Relaxed crystal structures

CuAl2PS2 (I-4m2), relaxed in r2SCAN:
{"group": "I-4m2", "cell": {"a": 3.779, "c": 15.998}, "sites": [["Cu", "2a", 0, 0, 0], ["Al", "4e", 0, 0, 0.3365], ["P", "2d", 0, 0.5, 0.75], ["S", "4f", 0, 0.5, 0.0823]]}

Cu3Al4PS6 (R3), relaxed in r2SCAN:
{"group": "R3", "cell": {"a": 9.924, "c": 9.179}, "sites": [["P", "3a", 0, 0, 0], ["Al", "3a", 0, 0, 0.2563], ["Al", "9b", 0.1966, 0.2464, 0.9204], ["Cu", "9b", 0.4739, 0.0909, 0.926], ["S", "9b", 0.1911, 0.2395, 0.6735], ["S", "9b", 0.4822, 0.0986, 0.6742]]}

Cu3Al4AsS6 (R3), relaxed in r2SCAN:
{"group": "R3", "cell": {"a": 9.983, "c": 9.225}, "sites": [["As", "3a", 0, 0, 0], ["Al", "3a", 0, 0, 0.2624], ["Al", "9b", 0.2004, 0.2517, 0.9181], ["Cu", "9b", 0.4727, 0.0908, 0.9271], ["S", "9b", 0.1918, 0.239, 0.6724], ["S", "9b", 0.4819, 0.0987, 0.6759]]}

Cu3Al4SbSe6 (R3), relaxed in r2SCAN:
{"group": "R3", "cell": {"a": 10.592, "c": 9.782}, "sites": [["Sb", "3a", 0, 0, 0], ["Al", "3a", 0, 0, 0.2679], ["Al", "9b", 0.2043, 0.2573, 0.9169], ["Cu", "9b", 0.4716, 0.0897, 0.9293], ["Se", "9b", 0.1905, 0.2365, 0.6708], ["Se", "9b", 0.4799, 0.0987, 0.6801]]}

Cu3Ga4PS6 (R3), relaxed in r2SCAN:
{"group": "R3", "cell": {"a": 9.96, "c": 9.214}, "sites": [["P", "3a", 0, 0, 0], ["Ga", "3a", 0, 0, 0.2545], ["Ga", "9b", 0.1953, 0.2457, 0.9211], ["Cu", "9b", 0.474, 0.093, 0.9255], ["S", "9b", 0.1897, 0.2365, 0.6717], ["S", "9b", 0.4782, 0.0982, 0.6758]]}

Cu2ZnAl3PS5 (P-4), relaxed in r2SCAN:
{"group": "P-4", "cell": {"a": 7.541, "c": 15.948}, "sites": [["Al", "4h", 0.2559, 0.2541, -0.0014], ["P", "4h", 0.0037, 0.251, 0.0866], ["S", "4h", 0.4986, 0.251, 0.0825], ["Al", "2e", 0, 0, 0.1731], ["Al", "2g", 0, 0.5, 0.1741], ["Cu", "2g", 0, 0.5, 0.8354], ["Cu", "2f", 0.5, 0.5, 0.1658], ["S", "4h", 0.2522, 0.997, 0.2515], ["S", "4h", 0.2523, 0.5027, 0.2519], ["Cu", "4h", 0.2463, 0.2496, 0.3331], ["Al", "4h", 0.2493, 0.7499, 0.3328], ["S", "4h", 0.9947, 0.2507, 0.4152], ["S", "4h", 0.5027, 0.2507, 0.4128], ["Zn", "1b", 0, 0, 0.5], ["Zn", "1d", 0.5, 0.5, 0.5], ["Zn", "2g", 0, 0.5, 0.5014]]}

Cu2ZnAl3PS5 (P-4), relaxed in HSEsol:
{"group": "P-4", "cell": {"a": 7.516, "c": 15.881}, "sites": [["Al", "4h", 0.2561, 0.2542, -0.0016], ["P", "4h", 0.004, 0.251, 0.0867], ["S", "4h", 0.4985, 0.2509, 0.0825], ["Al", "2e", 0, 0, 0.1735], ["Al", "2g", 0, 0.5, 0.1743], ["Cu", "2g", 0, 0.5, 0.8351], ["Cu", "2f", 0.5, 0.5, 0.1658], ["S", "4h", 0.252, 0.9968, 0.2517], ["S", "4h", 0.2521, 0.5029, 0.2521], ["Cu", "4h", 0.2464, 0.2497, 0.3335], ["Al", "4h", 0.2487, 0.7498, 0.333], ["S", "4h", 0.9946, 0.2509, 0.4157], ["S", "4h", 0.5034, 0.2509, 0.413], ["Zn", "1b", 0, 0, 0.5], ["Zn", "1d", 0.5, 0.5, 0.5], ["Zn", "2g", 0, 0.5, 0.5017]]}

Cu2CdAl3PS5 (P-4), relaxed in r2SCAN:
{"group": "P-4", "cell": {"a": 7.616, "c": 16.33}, "sites": [["Al", "4h", 0.256, 0.2542, -0.0015], ["P", "4h", 0.0038, 0.2511, 0.0837], ["S", "4h", 0.4985, 0.2511, 0.0798], ["Al", "2e", 0, 0, 0.1673], ["Al", "2g", 0, 0.5, 0.1683], ["Cu", "2g", 0, 0.5, 0.8413], ["Cu", "2f", 0.5, 0.5, 0.1599], ["S", "4h", 0.2518, 0.996, 0.2428], ["S", "4h", 0.2519, 0.5036, 0.2433], ["Cu", "4h", 0.246, 0.2496, 0.3204], ["Al", "4h", 0.2495, 0.7498, 0.3221], ["S", "4h", 0.9945, 0.2511, 0.4004], ["S", "4h", 0.5021, 0.2511, 0.3977], ["Cd", "1b", 0, 0, 0.5], ["Cd", "1d", 0.5, 0.5, 0.5], ["Cd", "2g", 0, 0.5, 0.5018]]}

Cu2MgAl3PS5 (P-4), relaxed in r2SCAN:
{"group": "P-4", "cell": {"a": 7.592, "c": 16.117}, "sites": [["Al", "4h", 0.256, 0.2543, -0.0013], ["P", "4h", 0.0035, 0.251, 0.085], ["S", "4h", 0.4987, 0.251, 0.0812], ["Al", "2e", 0, 0, 0.17], ["Al", "2g", 0, 0.5, 0.1709], ["Cu", "2g", 0, 0.5, 0.8382], ["Cu", "2f", 0.5, 0.5, 0.1628], ["S", "4h", 0.2517, 0.9974, 0.2471], ["S", "4h", 0.2518, 0.502, 0.2475], ["Cu", "4h", 0.2456, 0.2495, 0.3286], ["Al", "4h", 0.2497, 0.7497, 0.3263], ["S", "4h", 0.9912, 0.251, 0.4083], ["S", "4h", 0.505, 0.251, 0.4054], ["Mg", "1b", 0, 0, 0.5], ["Mg", "1d", 0.5, 0.5, 0.5], ["Mg", "2g", 0, 0.5, 0.5018]]}

Cu2MgAl3PS5 (P-4m2), relaxed in r2SCAN:
{"group": "P-4m2", "cell": {"a": 7.565, "c": 16.216}, "sites": [["Cu", "1a", 0, 0, 0], ["Cu", "1b", 0.5, 0.5, 0], ["Cu", "2g", 0, 0.5, 0.0012], ["S", "4j", 0.2513, 0, 0.0808], ["S", "4k", 0.2513, 0.5, 0.0812], ["Al", "8l", 0.2553, 0.2499, 0.1606], ["P", "4j", 0.2504, 0, 0.7555], ["S", "4k", 0.2506, 0.5, 0.7586], ["Al", "2e", 0, 0, 0.3294], ["Al", "2g", 0, 0.5, 0.3302], ["Cu", "2g", 0, 0.5, 0.678], ["Cu", "2f", 0.5, 0.5, 0.3233], ["S", "4j", 0.2503, 0, 0.4059], ["S", "4k", 0.2498, 0.5, 0.4077], ["Mg", "4i", 0.2483, 0.2483, 0.5]]}

Cu2MgAl3PS5 (R3m), relaxed in r2SCAN:
{"group": "R3m", "cell": {"a": 3.773, "c": 54.722}, "sites": [["Mg", "3a", 0, 0, 0], ["S", "3a", 0, 0, 0.6903], ["Al", "3a", 0, 0, 0.7302], ["P", "3a", 0, 0, 0.4131], ["Al", "3a", 0, 0, 0.4549], ["S", "3a", 0, 0, 0.138], ["Cu", "3a", 0, 0, 0.1826], ["S", "3a", 0, 0, 0.8582], ["Al", "3a", 0, 0, 0.8977], ["S", "3a", 0, 0, 0.581], ["Cu", "3a", 0, 0, 0.6248], ["S", "3a", 0, 0, 0.3041]]}
